Relaxed point defects in Al2PAs (P3m1)

Each is one defect in a periodic cell, named by the atoms that it adds and removes. Nearby atoms may have rearranged, and its site needn't be the most stable one. Unless it was free, the lattice is the bulk crystal's, which may come from another functional.

One P vacancy (Al24As12P11, charge +3), relaxed in r2SCAN:
47
Lattice="7.8724 0 -6.4674 -3.9362 6.8177 -6.4674 3.9362 6.8177 6.4674" pbc="T T T"
Al 1.479 7.671 -9.645
As 3.911 4.546 -7.33
As 1.94 7.932 -7.329
As 5.907 7.952 -7.335
Al 3.919 9.085 -6.555
Al 1.942 5.648 -6.462
Al 5.859 5.67 -6.485
Al 5.91 12.475 -6.485
P 3.944 9.101 -4.179
P 3.905 2.314 -4.132
P -1.962 5.636 -4.129
P 1.985 5.694 -4.095
P 5.86 5.73 -4.121
P 0.066 9.135 -4.116
P 7.87 9.102 -4.101
P 5.916 12.446 -4.121
Al 0.038 4.555 -3.359
Al 3.93 4.565 -3.298
Al 2.03 7.963 -3.349
Al 5.885 8.012 -3.348
Al 3.921 11.324 -3.347
Al 7.884 11.35 -3.296
Al 7.878 5.134 -3.176
Al -1.459 7.68 -3.176
As 2.022 1.088 -0.88
As 3.931 4.542 -0.866
As -0.012 4.614 -0.877
As 7.849 4.557 -0.868
As 9.754 7.915 -0.889
As 1.964 7.961 -0.89
As 5.869 7.951 -0.89
As 3.93 11.344 -0.89
As -0.017 11.35 -0.865
Al -0.016 2.263 -0.721
Al 3.928 2.298 -0.011
Al 1.986 5.7 -0.042
Al 5.869 5.698 0
Al 0.014 9.091 -0.002
Al 3.92 9.086 -0.007
Al 7.816 9.098 -0.04
Al 1.961 12.45 -0.039
P 2.028 5.713 2.332
P 5.914 5.678 2.366
P 3.948 9.099 2.396
Al 5.903 7.936 3.106
Al 1.96 7.983 3.099
Al 3.963 4.568 3.171

One P vacancy (Al24As12P11, charge -3), relaxed in r2SCAN:
47
Lattice="7.8724 0 -6.4674 -3.9362 6.8177 -6.4674 3.9362 6.8177 6.4674" pbc="T T T"
Al 5.342 7.979 -10.154
As 5.835 7.981 -7.485
As 3.922 4.535 -7.376
As 1.966 7.968 -7.3
Al 1.965 5.695 -6.485
Al 5.889 5.731 -6.54
Al -0.026 9.065 -6.477
Al 3.936 9.113 -6.452
Al 7.809 9.062 -6.513
Al 4.002 2.272 -6.444
Al 8.106 2.387 -5.938
P 4.079 2.27 -4.078
P -1.966 5.634 -4.142
P 1.959 5.688 -4.106
P 5.865 5.726 -4.147
P -0.156 9.052 -4.106
P 3.922 9.12 -4.066
P 7.895 9.059 -4.098
P 5.928 12.582 -4.08
Al 7.663 4.137 -3.632
Al 3.941 4.548 -3.374
Al 1.884 7.985 -3.377
Al 3.974 11.41 -3.366
Al 7.859 11.355 -3.396
Al 6.434 1.404 -3.3
Al -0.006 4.538 -3.339
Al 5.901 7.952 -3.346
As 7.867 4.53 -0.983
As 1.938 1.156 -0.919
As -0.01 4.514 -0.88
As 3.912 4.549 -0.889
As 5.939 7.95 -0.868
As 1.952 7.969 -0.895
As -0.025 11.358 -0.892
As 3.932 11.363 -0.891
As 9.999 8.032 -0.732
Al 5.924 5.639 -0.043
Al 1.931 5.695 -0.001
Al 9.804 5.7 0.001
Al 3.941 9.083 -0.019
Al 1.949 12.513 -0.043
P 1.883 5.644 2.39
P 5.899 5.667 2.35
P 3.988 9.065 2.36
Al 3.875 4.514 3.087
Al 6.011 7.96 3.1
Al 2.023 7.922 3.205

One P vacancy (Al24As12P11, charge +1), loosely relaxed in r2SCAN:
47
Lattice="7.8724 0 -6.4674 -3.9362 6.8177 -6.4674 3.9362 6.8177 6.4674" pbc="T T T"
As 3.911 4.527 -7.362
As 1.98 7.952 -7.43
As 5.883 7.976 -7.415
Al 1.953 5.676 -6.511
Al 5.879 5.682 -6.548
Al 3.918 9.083 -6.512
Al 7.841 2.229 -6.172
P 5.864 5.717 -4.165
P 0.016 9.117 -4.156
P 5.917 12.484 -4.15
P 3.933 2.284 -4.101
P -1.96 5.637 -4.096
P 1.952 5.693 -4.116
P 3.929 9.113 -4.139
P 7.881 9.072 -4.117
Al 5.89 1.113 -3.436
Al 3.921 4.563 -3.357
Al -1.871 7.891 -3.393
Al 1.968 7.956 -3.355
Al 5.898 7.985 -3.356
Al 7.862 11.339 -3.35
Al 3.932 11.372 -3.354
Al 0.03 4.509 -3.29
Al 7.861 4.783 -3.34
As 7.85 4.536 -0.924
As 3.925 4.556 -0.902
As 1.953 7.951 -0.899
As 5.884 7.953 -0.901
As 0.006 11.359 -0.893
As 3.931 11.35 -0.899
As 1.923 1.142 -0.8
As -0.005 4.478 -0.788
As 9.848 7.969 -0.816
Al 3.94 2.277 -0.074
Al 9.837 5.664 -0.059
Al 1.959 5.688 -0.03
Al 5.879 5.691 -0.034
Al -0.004 9.091 -0.04
Al 3.922 9.082 -0.022
Al 7.838 9.078 -0.014
Al 1.98 12.478 -0.015
P 2.015 5.704 2.355
P 5.915 5.699 2.352
P 3.955 9.084 2.36
Al 3.969 4.548 3.122
Al 1.992 7.983 3.161
Al 5.884 7.954 3.176

One P vacancy (Al24As12P11, charge -1), relaxed in r2SCAN:
47
Lattice="7.8724 0 -6.4674 -3.9362 6.8177 -6.4674 3.9362 6.8177 6.4674" pbc="T T T"
As 5.865 7.964 -7.563
As 3.92 4.535 -7.38
As 2.029 7.975 -7.387
Al 5.893 5.699 -6.554
Al 3.97 2.275 -6.479
Al 1.959 5.69 -6.509
Al 3.975 9.089 -6.475
Al 7.822 9.063 -6.543
Al 8.114 2.065 -6.015
P 5.811 5.777 -4.163
P 0.023 9.11 -4.162
P 3.897 2.349 -4.111
P -1.926 5.595 -4.116
P 1.891 5.715 -4.106
P 7.868 9.092 -4.124
P 3.953 9.168 -4.095
P 5.961 12.734 -4.089
Al -2.08 7.966 -3.751
Al 6.089 1.632 -3.386
Al 7.524 4.286 -3.355
Al 3.872 4.623 -3.385
Al 7.844 11.402 -3.388
Al 3.991 11.469 -3.375
Al 1.964 7.989 -3.349
Al 5.899 7.997 -3.341
Al 0.002 4.456 -3.249
As 2.039 1.077 -0.912
As 7.861 4.543 -0.879
As 3.913 4.568 -0.905
As 1.954 7.926 -0.877
As 5.933 7.94 -0.878
As 3.966 11.32 -0.912
As -0.014 11.359 -0.883
As 9.959 7.999 -0.765
As 0.005 4.379 -0.722
Al 3.988 2.276 -0.075
Al 1.929 5.651 0.035
Al 5.893 5.661 -0.019
Al 9.83 5.704 0.005
Al 3.945 9.055 -0.017
Al 2.006 12.433 -0.034
P 1.815 5.564 2.421
P 5.885 5.681 2.359
P 3.934 9.029 2.368
Al 3.878 4.541 3.111
Al 5.922 7.941 3.108
Al 1.948 7.892 3.181

One P vacancy (Al24As12P11, charge +2, atomic moments summing to 0.2 μB), relaxed in r2SCAN:
47
Lattice="7.8724 0 -6.4674 -3.9362 6.8177 -6.4674 3.9362 6.8177 6.4674" pbc="T T T"
As 3.911 4.54 -7.35
As 1.962 7.944 -7.346
As 5.889 7.962 -7.344
Al 1.947 5.662 -6.48
Al 5.858 5.676 -6.5
Al 3.918 9.088 -6.499
Al 5.912 12.469 -6.489
P 3.933 2.3 -4.117
P -1.969 5.653 -4.116
P 1.974 5.699 -4.105
P 5.874 5.714 -4.129
P 0.03 9.118 -4.123
P 3.937 9.109 -4.13
P 7.871 9.091 -4.105
P 5.915 12.475 -4.121
Al 0.028 4.55 -3.355
Al 5.711 1.019 -3.282
Al 3.928 4.563 -3.332
Al 7.871 4.871 -3.254
Al -1.723 7.819 -3.265
Al 1.993 7.96 -3.339
Al 5.896 7.992 -3.34
Al 7.873 11.35 -3.328
Al 3.928 11.355 -3.338
As 2.007 1.099 -0.871
As 3.929 4.547 -0.887
As 7.854 4.546 -0.874
As -0.011 4.591 -0.869
As 5.88 7.95 -0.884
As 9.773 7.923 -0.877
As 1.957 7.956 -0.882
As -0.009 11.35 -0.882
As 3.927 11.349 -0.882
Al -0.016 2.26 -0.427
Al 3.94 2.296 -0.027
Al 1.983 5.692 -0.03
Al 5.875 5.691 -0.011
Al 0.002 9.088 -0.011
Al 3.922 9.083 -0.011
Al 7.826 9.1 -0.023
Al 1.959 12.458 -0.024
P 2.01 5.692 2.345
P 5.913 5.683 2.361
P 3.951 9.09 2.381
Al 3.962 4.555 3.142
Al 5.911 7.944 3.114
Al 1.964 7.969 3.108

One P vacancy (Al24As12P11, charge -2, atomic moments summing to 0.4 μB), loosely relaxed in r2SCAN:
47
Lattice="7.8724 0 -6.4674 -3.9362 6.8177 -6.4674 3.9362 6.8177 6.4674" pbc="T T T"
As 2.003 7.964 -7.485
As 5.88 7.975 -7.533
As 3.924 4.536 -7.378
Al 5.912 5.716 -6.561
Al 3.947 9.095 -6.553
Al 1.962 5.7 -6.535
Al 7.938 2.253 -5.394
P 5.843 5.773 -4.172
P 0.05 9.09 -4.172
P 3.943 9.123 -4.156
P 5.901 12.521 -4.152
P 3.875 2.299 -4.097
P -1.904 5.589 -4.096
P 1.932 5.699 -4.121
P 7.896 9.079 -4.117
Al -2.071 7.966 -3.669
Al 6.006 1.281 -3.566
Al 7.754 4.411 -3.592
Al 3.92 4.588 -3.386
Al 1.981 7.972 -3.377
Al 5.9 7.992 -3.373
Al 3.944 11.386 -3.381
Al 7.871 11.369 -3.388
Al 0.025 4.482 -3.223
As 7.847 4.528 -1.023
As 3.91 4.559 -0.908
As 1.963 7.951 -0.902
As 5.895 7.954 -0.905
As 3.935 11.344 -0.91
As -0.003 11.359 -0.903
As 1.861 1.176 -0.76
As 0 4.385 -0.699
As 9.965 8.041 -0.691
Al 3.943 2.242 -0.097
Al 5.907 5.662 -0.062
Al 9.799 5.69 -0.078
Al -0.035 9.071 -0.067
Al 1.931 5.682 0.01
Al 3.93 9.079 0.005
Al 7.871 9.074 -0.011
Al 1.984 12.498 -0.015
P 5.91 5.698 2.341
P 1.949 5.706 2.399
P 3.958 9.066 2.389
Al 3.929 4.534 3.085
Al 5.902 7.944 3.226
Al 2.001 7.966 3.245

One P vacancy (Al24As12P11, charge -4, atomic moments summing to 0.3 μB), loosely relaxed in r2SCAN:
47
Lattice="7.8724 0 -6.4674 -3.9362 6.8177 -6.4674 3.9362 6.8177 6.4674" pbc="T T T"
Al 5.324 8.151 -10.102
As 3.928 4.541 -7.369
As 1.961 7.971 -7.358
As 5.852 7.96 -7.437
Al 3.983 2.264 -6.459
Al -1.994 5.715 -6.49
Al 1.966 5.713 -6.494
Al 5.914 5.713 -6.501
Al -0.024 9.052 -6.474
Al 3.928 9.091 -6.451
Al 7.807 9.066 -6.501
Al 7.969 2.324 -5.887
P 4.04 2.27 -4.091
P -1.965 5.72 -4.121
P 1.973 5.691 -4.107
P 5.935 5.67 -4.114
P -0.107 9.067 -4.099
P 3.937 9.106 -4.062
P 7.896 9.087 -4.1
P 5.935 12.585 -4.086
Al 7.772 3.986 -3.608
Al 6.468 1.454 -3.435
Al 3.966 4.544 -3.382
Al 5.915 7.923 -3.363
Al 1.908 7.987 -3.374
Al 3.986 11.411 -3.371
Al 7.881 11.393 -3.394
Al -0.026 4.565 -3.341
As 7.869 4.514 -0.957
As 1.9 1.176 -0.89
As -0.02 4.479 -0.878
As 3.917 4.54 -0.891
As 5.92 7.945 -0.877
As 1.943 7.951 -0.888
As -0.023 11.361 -0.894
As 3.923 11.368 -0.888
As 9.944 7.998 -0.805
Al 5.931 5.636 -0.037
Al 1.922 5.661 -0.002
Al 9.793 5.691 -0.001
Al 3.928 9.083 -0.022
P 1.902 5.64 2.377
P 5.908 5.686 2.356
P 3.961 9.086 2.355
Al 3.895 4.526 3.08
Al 5.984 7.982 3.121
Al 1.998 7.912 3.168

One As vacancy (Al24As11P12, charge +3), relaxed in r2SCAN:
47
Lattice="7.8724 0 -6.4674 -3.9362 6.8177 -6.4674 3.9362 6.8177 6.4674" pbc="T T T"
As 3.876 4.553 -7.363
As 1.975 7.887 -7.395
Al 7.826 2.284 -6.509
Al 1.927 5.656 -6.433
Al 5.889 5.212 -6.328
Al 3.522 9.317 -6.328
P 3.937 2.28 -4.098
P 7.844 2.309 -4.117
P -1.965 5.631 -4.122
P 1.984 5.68 -4.085
P 5.913 5.68 -4.071
Al -1.957 7.958 -4.115
P 0.057 9.119 -4.13
P 3.93 9.104 -4.072
P 7.896 9.106 -4.061
P 5.904 12.502 -4.087
Al 5.898 1.134 -3.387
Al 0.026 4.534 -3.384
Al 5.912 7.963 -3.375
Al 3.93 4.534 -3.323
Al 7.912 4.563 -3.348
Al 1.968 7.93 -3.35
Al 3.939 11.393 -3.321
Al 7.857 11.392 -3.344
As 3.939 4.547 -0.876
As 0.026 4.571 -0.922
As 7.887 4.571 -0.899
As 1.957 7.895 -0.901
As 5.889 7.949 -0.921
As 9.814 7.949 -0.87
As 3.927 11.336 -0.875
As -0.072 11.359 -0.927
As 1.955 1.124 -0.831
Al 3.967 2.279 -0.055
Al 1.982 5.655 0.033
Al 5.889 5.699 -0.009
Al 9.826 5.699 0.031
Al 3.94 9.066 -0.007
Al 7.839 9.071 -0.01
Al 1.949 12.444 -0.046
Al 0.391 9.311 0.143
P 1.982 5.698 2.384
P 5.922 5.698 2.369
P 3.949 9.084 2.371
Al 3.951 4.569 3.08
Al 5.915 7.96 3.129
Al 2.003 7.953 3.151

One As vacancy (Al24As11P12, charge -3), loosely relaxed in r2SCAN:
47
Lattice="7.8724 0 -6.4674 -3.9362 6.8177 -6.4674 3.9362 6.8177 6.4674" pbc="T T T"
As 4.065 4.665 -7.312
As 2.178 7.994 -7.343
Al 6.781 8.452 -7.075
Al 0.113 9.075 -6.552
Al 3.96 2.355 -6.475
Al 2.013 5.704 -6.499
Al 6.096 5.995 -6.475
Al 4.326 9.099 -6.464
Al 5.931 12.46 -6.518
P 0.081 9.124 -4.215
P 7.829 9.088 -4.154
P 3.986 2.288 -4.08
P 7.968 2.271 -4.093
P -1.954 5.724 -4.105
P 1.982 5.692 -4.114
P 5.939 5.691 -4.062
P 3.953 9.099 -4.057
P 5.94 12.5 -4.104
Al -0.007 4.553 -3.351
Al 9.764 7.989 -3.35
Al 5.998 1.142 -3.34
Al 7.892 4.546 -3.324
Al 3.971 4.578 -3.344
Al 1.977 7.978 -3.311
Al 5.938 7.982 -3.289
Al 7.917 11.316 -3.335
Al 3.957 11.365 -3.339
Al -1.801 8.023 -3.133
As 2.012 1.063 -0.893
As 0.003 4.486 -0.884
As 3.921 4.567 -0.89
As 7.84 4.573 -0.858
As 9.845 7.949 -0.862
As 1.657 7.994 -0.868
As -0.097 11.107 -0.885
As 3.932 11.374 -0.866
As 5.838 8.03 -0.813
Al 1.929 5.714 -0.056
Al 0.054 2.243 -0.008
Al 5.895 5.721 -0.021
Al 3.749 9.067 -0.041
Al 1.86 12.391 -0.029
P 1.978 5.702 2.347
P 5.917 5.698 2.363
P 3.916 9.089 2.355
Al 3.938 4.544 3.136
Al 5.914 7.967 3.111

One As vacancy (Al24As11P12, charge +1), relaxed in r2SCAN:
47
Lattice="7.8724 0 -6.4674 -3.9362 6.8177 -6.4674 3.9362 6.8177 6.4674" pbc="T T T"
As 2.102 7.92 -7.359
As 3.983 4.642 -7.331
Al 7.808 2.347 -6.537
Al 1.953 5.662 -6.486
Al 4.201 8.914 -6.451
Al 0.106 9.091 -6.542
Al 3.95 2.334 -6.443
Al 5.89 5.997 -6.44
Al 7.606 8.936 -6.438
P 0.06 9.11 -4.15
P 3.959 2.286 -4.062
P 7.843 2.314 -4.141
P -1.977 5.623 -4.144
P 1.979 5.675 -4.108
P 5.924 5.735 -4.068
Al -1.96 7.954 -4.101
P 3.966 9.057 -4.08
P 7.831 9.085 -4.065
P 5.896 12.5 -4.12
Al 3.95 11.343 -3.354
Al 5.921 1.113 -3.348
Al 0.021 4.563 -3.335
Al 3.958 4.566 -3.346
Al 7.906 4.581 -3.34
Al 1.983 7.923 -3.335
Al 7.838 11.374 -3.335
Al 5.903 7.962 -3.215
As 7.908 4.425 -0.876
As 3.946 4.557 -0.889
As -0.076 4.67 -0.879
As 1.834 7.962 -0.868
As 9.805 7.955 -0.885
As -0.093 11.231 -0.888
As 3.933 11.33 -0.894
As 1.964 1.113 -0.832
As 5.884 7.963 -0.779
Al 1.915 12.392 -0.065
Al 5.938 5.633 0.016
Al 1.969 5.68 -0.026
Al 9.818 5.677 -0.034
Al 3.863 9.074 0.029
P 1.987 5.699 2.356
P 5.915 5.672 2.398
P 3.927 9.101 2.407
Al 3.927 4.552 3.123
Al 1.952 7.963 3.125
Al 5.912 7.956 3.127

One As vacancy (Al24As11P12, charge -1), relaxed in r2SCAN:
47
Lattice="7.8724 0 -6.4674 -3.9362 6.8177 -6.4674 3.9362 6.8177 6.4674" pbc="T T T"
Al 5.965 7.664 -9.538
As 3.954 4.609 -7.386
As 2.205 8.014 -7.288
Al 5.949 6.062 -6.978
Al 3.936 2.327 -6.484
Al 1.988 5.722 -6.49
Al 0.09 9.065 -6.468
Al 4.402 9.136 -6.385
Al 7.26 9.057 -6.427
P 5.93 5.768 -4.327
P -1.963 5.547 -4.172
P 3.981 2.282 -4.098
P 1.975 5.687 -4.106
P -0.062 9.019 -4.059
P 7.83 9.054 -4.078
P 5.895 12.512 -4.127
P 7.981 2.211 -4.022
P 3.926 9.086 -4.025
Al 0.033 4.484 -3.361
Al 4 4.596 -3.427
Al 7.865 4.563 -3.427
Al 7.84 11.323 -3.377
Al 5.966 1.145 -3.306
Al 5.888 7.929 -3.288
Al 1.931 7.959 -3.296
Al 3.951 11.357 -3.334
As 2.015 1.097 -0.889
As -0.006 4.534 -0.897
As 3.942 4.55 -0.919
As 7.859 4.556 -0.934
As 9.846 8.007 -0.883
As -0.084 11.313 -0.888
As 3.947 11.361 -0.877
As 1.671 8.021 -0.831
As 5.84 7.972 -0.83
Al 1.952 5.713 -0.067
Al 9.8 5.733 -0.059
Al 1.931 12.434 -0.06
Al 0.052 2.254 0.04
Al 5.903 5.665 -0.005
Al 3.794 9.072 -0.027
P 1.99 5.681 2.33
P 3.951 9.043 2.35
P 5.902 5.645 2.376
Al 3.913 4.494 3.122
Al 1.963 7.95 3.108
Al 5.934 7.933 3.108

One As vacancy (Al24As11P12, charge +2, atomic moments summing to 0.3 μB), relaxed in r2SCAN:
47
Lattice="7.8724 0 -6.4674 -3.9362 6.8177 -6.4674 3.9362 6.8177 6.4674" pbc="T T T"
As 3.923 4.579 -7.357
As 2.013 7.903 -7.377
Al 3.927 2.286 -6.459
Al 7.824 2.299 -6.514
Al 1.941 5.655 -6.467
Al 5.895 5.571 -6.394
Al 3.826 9.144 -6.397
P 3.947 2.281 -4.083
P 7.845 2.307 -4.12
P -1.969 5.628 -4.125
P 1.984 5.675 -4.104
P 5.917 5.705 -4.063
P 0.056 9.116 -4.129
P 3.946 9.085 -4.068
P 7.868 9.092 -4.06
P 5.9 12.502 -4.11
Al -1.957 7.955 -4.034
Al 5.904 1.123 -3.368
Al 0.028 4.545 -3.361
Al 7.911 4.574 -3.352
Al 3.942 4.545 -3.336
Al 1.976 7.923 -3.348
Al 5.909 7.963 -3.298
Al 3.943 11.376 -3.337
Al 7.846 11.381 -3.348
As 3.945 4.548 -0.883
As 7.888 4.526 -0.896
As -0.006 4.594 -0.902
As 1.918 7.928 -0.892
As 5.886 7.959 -0.853
As 9.812 7.957 -0.881
As -0.071 11.315 -0.906
As 3.929 11.336 -0.885
As 1.961 1.117 -0.837
Al 3.989 2.277 -0.053
Al 1.981 5.667 -0.005
Al 5.903 5.673 0.005
Al 9.823 5.694 -0.007
Al 3.906 9.075 0.01
Al 1.94 12.428 -0.047
Al 0.065 9.121 0.07
P 1.986 5.7 2.361
P 5.917 5.687 2.381
P 3.941 9.093 2.385
Al 3.939 4.567 3.105
Al 1.983 7.958 3.134
Al 5.913 7.958 3.13

One As vacancy (Al24As11P12, charge -2, atomic moments summing to 0.3 μB), loosely relaxed in r2SCAN:
47
Lattice="7.8724 0 -6.4674 -3.9362 6.8177 -6.4674 3.9362 6.8177 6.4674" pbc="T T T"
Al 5.966 7.796 -9.498
As 4.047 4.68 -7.37
As 2.191 8.014 -7.311
Al 6.09 6.152 -6.789
Al 3.967 2.369 -6.493
Al 2.018 5.718 -6.503
Al 7.117 8.791 -6.526
Al 0.09 9.054 -6.484
Al 4.386 9.126 -6.44
P -1.967 5.622 -4.152
P 5.923 5.733 -4.22
P 7.96 2.238 -4.067
P 3.972 2.283 -4.101
P 1.98 5.686 -4.115
P -0.031 9.045 -4.1
P 7.81 9.061 -4.136
P 5.905 12.51 -4.124
P 3.922 9.086 -4.047
Al 0.013 4.517 -3.367
Al 3.99 4.583 -3.387
Al 7.854 4.554 -3.39
Al 7.868 11.327 -3.374
Al 5.968 1.151 -3.326
Al 5.889 7.942 -3.287
Al 1.939 7.963 -3.303
Al 3.95 11.352 -3.342
As 2.006 1.073 -0.897
As 0.004 4.518 -0.905
As 3.943 4.543 -0.901
As 7.844 4.567 -0.906
As 9.847 7.98 -0.894
As -0.102 11.191 -0.875
As 3.951 11.37 -0.878
As 1.696 7.994 -0.842
As 5.855 8.007 -0.823
Al 1.954 5.695 -0.065
Al 9.822 5.691 -0.061
Al 1.898 12.401 -0.053
Al 0.046 2.256 0.009
Al 5.9 5.694 -0.01
Al 3.79 9.074 -0.038
P 1.977 5.676 2.335
P 3.928 9.063 2.345
P 5.899 5.659 2.373
Al 3.913 4.501 3.134
Al 5.916 7.944 3.103
Al 1.927 7.956 3.091

One Al vacancy (Al23As12P12, charge -3), relaxed in r2SCAN:
47
Lattice="7.8724 0 -6.4674 -3.9362 6.8177 -6.4674 3.9362 6.8177 6.4674" pbc="T T T"
Al 5.831 8.001 -9.807
As 3.947 4.528 -7.351
As 1.938 7.94 -7.331
As 5.902 7.928 -7.325
Al 6.004 5.617 -6.526
Al 1.969 5.663 -6.494
Al -1.972 5.791 -6.538
Al 3.922 9.077 -6.502
P 7.892 2.279 -4.158
P 3.963 2.263 -4.131
P -1.947 5.713 -4.129
P 1.984 5.676 -4.109
P 5.945 5.668 -4.112
P -0.013 9.092 -4.114
P 3.948 9.097 -4.106
P 7.899 9.102 -4.11
P 5.924 12.538 -4.113
Al 3.967 4.532 -3.357
Al 5.929 7.943 -3.357
Al 1.96 7.96 -3.357
Al 3.96 11.389 -3.357
Al 7.896 11.391 -3.359
Al 5.999 1.204 -3.347
Al 7.9 4.451 -3.339
Al -0.006 4.571 -3.25
Al 2.004 1.154 -3.245
As 3.912 4.524 -0.881
As 7.869 4.55 -0.857
As 1.96 7.944 -0.886
As 5.888 7.954 -0.887
As -0.016 11.381 -0.881
As 3.916 11.352 -0.887
As 1.776 1.233 -0.833
As -0.01 4.331 -0.839
As 9.993 8.043 -0.843
Al 3.826 2.195 -0.06
Al 1.854 5.62 -0.073
Al 9.817 5.792 -0.06
Al 7.951 9.016 -0.074
Al 5.883 5.669 -0.023
Al -0.01 9.098 -0.027
Al 3.92 9.083 0.005
P 1.958 5.682 2.334
P 5.909 5.699 2.362
P 3.951 9.101 2.37
Al 3.927 4.553 3.112
Al 1.98 7.935 3.213

One Al vacancy (Al23As12P12, charge -2, atomic moments summing to 0.5 μB), relaxed in r2SCAN:
47
Lattice="7.8724 0 -6.4674 -3.9362 6.8177 -6.4674 3.9362 6.8177 6.4674" pbc="T T T"
Al 5.818 8 -9.804
As 3.945 4.57 -7.347
As 5.892 7.942 -7.323
As 1.899 7.972 -7.312
Al 4.017 2.289 -6.484
Al 5.999 5.643 -6.518
Al 1.957 5.683 -6.484
Al -1.965 5.766 -6.532
Al 3.919 9.102 -6.49
P 7.873 2.274 -4.166
P 3.967 2.268 -4.099
P -1.947 5.717 -4.13
P 1.975 5.677 -4.104
P 5.942 5.667 -4.108
P -0.026 9.082 -4.107
P 3.953 9.098 -4.098
P 7.902 9.105 -4.107
P 5.933 12.537 -4.086
Al 3.959 4.545 -3.351
Al 5.935 7.939 -3.362
Al 1.959 7.957 -3.36
Al 3.957 11.386 -3.356
Al 7.91 11.393 -3.353
Al 5.996 1.204 -3.318
Al 7.891 4.451 -3.345
Al -0.014 4.577 -3.258
As 1.724 1.205 -0.852
As 3.907 4.528 -0.88
As 7.888 4.586 -0.862
As 1.975 7.911 -0.889
As 5.947 7.948 -0.89
As 9.947 7.995 -0.905
As 0.014 11.347 -0.889
As 3.924 11.355 -0.892
As -0.049 4.302 -0.843
Al 1.846 5.592 -0.067
Al 3.779 2.22 -0.038
Al 5.889 5.67 -0.014
Al 9.89 5.728 -0.006
Al 0.004 9.074 -0.027
Al 3.951 9.077 -0.025
P 1.957 5.676 2.338
P 3.977 9.118 2.339
P 5.906 5.69 2.362
Al 3.927 4.541 3.104
Al 2.02 7.955 3.102
Al 5.929 7.958 3.199

One interstitial P atom (Al24As12P13, charge +1), loosely relaxed in r2SCAN:
49
Lattice="7.8724 0 -6.4674 -3.9362 6.8177 -6.4674 3.9362 6.8177 6.4674" pbc="T T T"
As 5.851 7.986 -7.427
As 3.923 4.497 -7.319
As 1.95 7.892 -7.335
Al 7.505 2.439 -6.713
Al 1.964 5.636 -6.453
Al 5.832 5.741 -6.486
Al 7.844 9.04 -6.5
Al 3.893 9.097 -6.515
Al 5.864 12.425 -6.463
Al 0.062 9.078 -6.406
P 7.208 2.612 -4.35
P -1.946 5.574 -4.096
P 2.011 5.664 -4.086
P 5.817 5.824 -4.106
P 4.01 9.148 -4.132
P 7.877 9.082 -4.121
P 5.914 12.461 -4.09
P 3.862 2.261 -4.022
P 0.302 9.073 -4.035
Al 0.036 4.539 -3.371
Al -1.573 7.765 -3.354
Al 5.776 1.04 -3.299
Al 3.955 4.549 -3.3
Al 7.749 4.721 -3.346
Al 2.179 7.909 -3.281
Al 5.907 8.04 -3.312
Al 7.878 11.324 -3.306
Al 3.936 11.372 -3.31
As 7.794 4.549 -0.885
As -0.055 4.684 -0.947
As 9.665 7.847 -0.925
As 5.837 7.962 -0.851
As -0.042 11.318 -0.86
As 3.931 4.512 -0.834
As 1.97 7.9 -0.83
As 3.908 11.356 -0.85
As 1.865 1.138 -0.639
Al 1.96 5.612 0.032
Al 5.863 5.708 0.046
Al 3.889 9.083 0.036
Al 1.915 12.413 0.03
Al 7.788 9.06 0.054
P 1.412 2.398 1.547
P 1.965 5.636 2.392
P 3.896 9.078 2.422
P 5.904 5.723 2.45
Al 1.922 7.918 3.098
Al 3.961 4.518 3.166
Al 5.833 7.994 3.181

One interstitial P atom (Al24As12P13, charge +3), loosely relaxed in r2SCAN:
49
Lattice="7.8724 0 -6.4674 -3.9362 6.8177 -6.4674 3.9362 6.8177 6.4674" pbc="T T T"
P 3.974 6.833 -8.175
As 3.91 4.555 -7.379
As 1.95 7.923 -7.398
As 5.882 7.936 -7.374
Al 1.826 5.598 -6.441
Al 5.999 5.594 -6.426
Al 3.902 9.205 -6.431
P 3.922 2.301 -4.103
P 7.891 2.291 -4.108
P -1.943 5.681 -4.11
P 1.972 5.686 -4.108
P 5.912 5.69 -4.095
P 0.047 9.126 -4.101
P 3.947 9.093 -4.098
P 7.896 9.068 -4.093
P 5.891 12.495 -4.103
Al 5.891 1.154 -3.455
Al -1.922 7.977 -3.463
Al 0.014 4.523 -3.37
Al 3.94 4.566 -3.371
Al 7.894 4.562 -3.362
Al 1.985 7.95 -3.372
Al 5.911 7.958 -3.376
Al 7.877 11.348 -3.442
Al 3.913 11.375 -3.366
As 1.996 1.111 -0.902
As 0.023 4.501 -0.918
As 3.934 4.565 -0.917
As 7.839 4.58 -0.914
As 1.952 7.897 -0.92
As 9.85 7.942 -0.892
As 5.883 7.982 -0.92
As 3.855 11.306 -0.91
As -0.05 11.368 -0.903
Al 0.016 2.25 -0.022
Al 3.818 2.368 0.037
Al 1.95 5.652 -0.004
Al 5.886 5.705 -0.014
Al 9.803 5.668 -0.011
Al 7.869 8.925 0.038
Al 3.907 9.057 -0.009
Al 1.937 12.489 -0.022
Al 0.185 9.184 0.054
P 1.977 5.684 2.356
P 5.907 5.702 2.351
P 3.942 9.081 2.355
Al 3.948 4.58 3.102
Al 2 7.937 3.114
Al 5.902 7.957 3.102
